Relaxed structures: InAs0.5Sb0.5/In0.75Ga0.25Sb on InAs0.5Sb0.5(001)

Each layer is strained to the substrate's lattice, and an alloy is one quasirandom cell.

Bulk In0.75Ga0.25Sb, strained in its (001) plane (4 Ga, 12 In and 16 Sb atoms), relaxed in r2SCAN+rVV10:
32
Lattice="8.9194 0 0 0 8.9194 0 0 0 13.0816" pbc="T T T"
In 4.474 0.019 0.793
In 8.902 0.025 0.784
Ga 4.481 4.434 0.794
In 8.907 4.438 0.786
Sb 2.338 4.445 2.363
Sb 6.59 4.458 2.39
Sb 2.238 0.008 2.454
Sb 6.679 8.918 2.48
In 2.293 2.251 4.109
In 6.629 2.252 4.114
In 2.297 6.664 4.115
In 6.632 6.665 4.118
Sb 0.001 2.241 5.693
Sb 8.914 6.679 5.718
Sb 4.462 2.23 5.892
Sb 4.479 6.688 5.92
Ga 4.48 0.018 7.398
In 8.897 0.016 7.386
Ga 4.481 4.441 7.392
In 8.898 4.445 7.383
Sb 2.329 0 8.936
Sb 2.32 4.458 8.91
Sb 6.587 0.094 9.024
Sb 6.598 4.376 8.997
In 2.272 2.245 10.606
Ga 6.626 2.253 10.601
In 2.287 6.673 10.604
In 6.636 6.679 10.604
Sb 8.817 2.233 12.121
Sb 0.003 6.692 12.21
Sb 4.543 2.318 12.261
Sb 4.462 6.595 12.352

A superlattice of the two layers (14 As, 5 Ga, 43 In and 34 Sb atoms), relaxed in r2SCAN:
96
Lattice="8.9194 0 0 0 8.9194 0 0 0 38.5154" pbc="T T T"
In 8.836 4.435 0.841
In 8.918 0.019 0.863
In 4.553 4.469 0.882
In 4.457 8.911 0.941
As 2.202 0.02 2.392
As 6.714 0.008 2.38
As 6.712 4.445 2.417
Sb 2.217 4.451 2.446
In 6.703 2.212 3.905
In 6.764 6.699 3.852
In 2.224 2.119 4.017
In 2.137 6.811 3.96
As 4.497 2.178 5.433
As 8.887 2.195 5.443
Sb 4.485 6.72 5.497
As 8.876 6.729 5.455
In 8.91 4.457 6.871
In 8.828 0.009 6.978
In 4.462 4.326 6.981
In 4.569 0.115 7.094
Sb 2.203 0.038 8.62
As 6.736 0.05 8.604
Sb 2.19 4.413 8.617
Sb 6.724 4.429 8.622
In 6.696 6.814 10.129
In 6.792 2.123 10.25
In 2.234 6.688 10.25
In 2.11 2.221 10.371
Sb 4.491 2.192 11.878
As 8.869 2.17 11.893
Sb 4.507 6.737 11.881
Sb 8.881 6.731 11.882
In 8.801 4.35 13.382
In 4.595 4.461 13.502
In 4.461 0.011 13.635
In 8.911 0.094 13.555
Sb 2.197 4.436 14.969
As 6.742 4.425 15.042
As 2.208 0.049 15.077
As 6.708 0.037 15.086
In 6.789 6.678 16.483
In 2.121 6.76 16.538
In 6.686 2.247 16.601
In 2.242 2.191 16.653
As 8.913 2.22 18.087
As 4.474 2.321 18.132
Sb 4.468 6.602 18.084
As 8.902 6.704 18.083
In 0.009 4.458 19.546
In 8.903 0.004 19.571
In 4.479 0.086 19.586
Ga 4.458 4.372 19.562
Sb 6.591 4.44 21.139
Sb 2.336 4.45 21.158
Sb 2.24 8.915 21.245
Sb 6.683 0.009 21.27
In 2.28 2.246 22.892
In 6.644 2.262 22.902
In 2.306 6.662 22.912
In 6.622 6.65 22.876
Sb 0.003 2.243 24.498
Sb 8.904 6.675 24.495
Sb 4.462 2.232 24.669
Sb 4.489 6.685 24.709
Ga 4.483 0.02 26.185
In 8.895 0.007 26.177
Ga 4.482 4.438 26.182
In 8.897 4.452 26.181
Sb 2.325 4.46 27.704
Sb 2.332 8.917 27.729
Sb 6.583 0.091 27.82
Sb 6.594 4.377 27.796
In 2.276 2.247 29.403
Ga 6.615 2.252 29.401
In 2.296 6.671 29.404
In 6.63 6.68 29.411
Sb 8.816 2.237 30.907
Sb 0.007 6.689 31.004
Sb 4.539 2.316 31.079
Sb 4.46 6.594 31.172
In 8.911 0.031 32.647
In 4.463 0.017 32.704
Ga 4.485 4.434 32.707
In 8.901 4.434 32.661
Sb 2.316 4.433 34.255
Sb 6.608 4.458 34.301
Sb 2.214 0.017 34.359
Sb 6.702 8.915 34.352
In 6.657 2.23 36.007
In 2.261 2.258 36.03
In 2.242 6.654 35.997
In 6.682 6.684 36.019
Sb 4.473 2.216 37.744
Sb 8.907 2.233 37.658
Sb 0.001 6.681 37.694
Sb 4.463 6.704 37.717
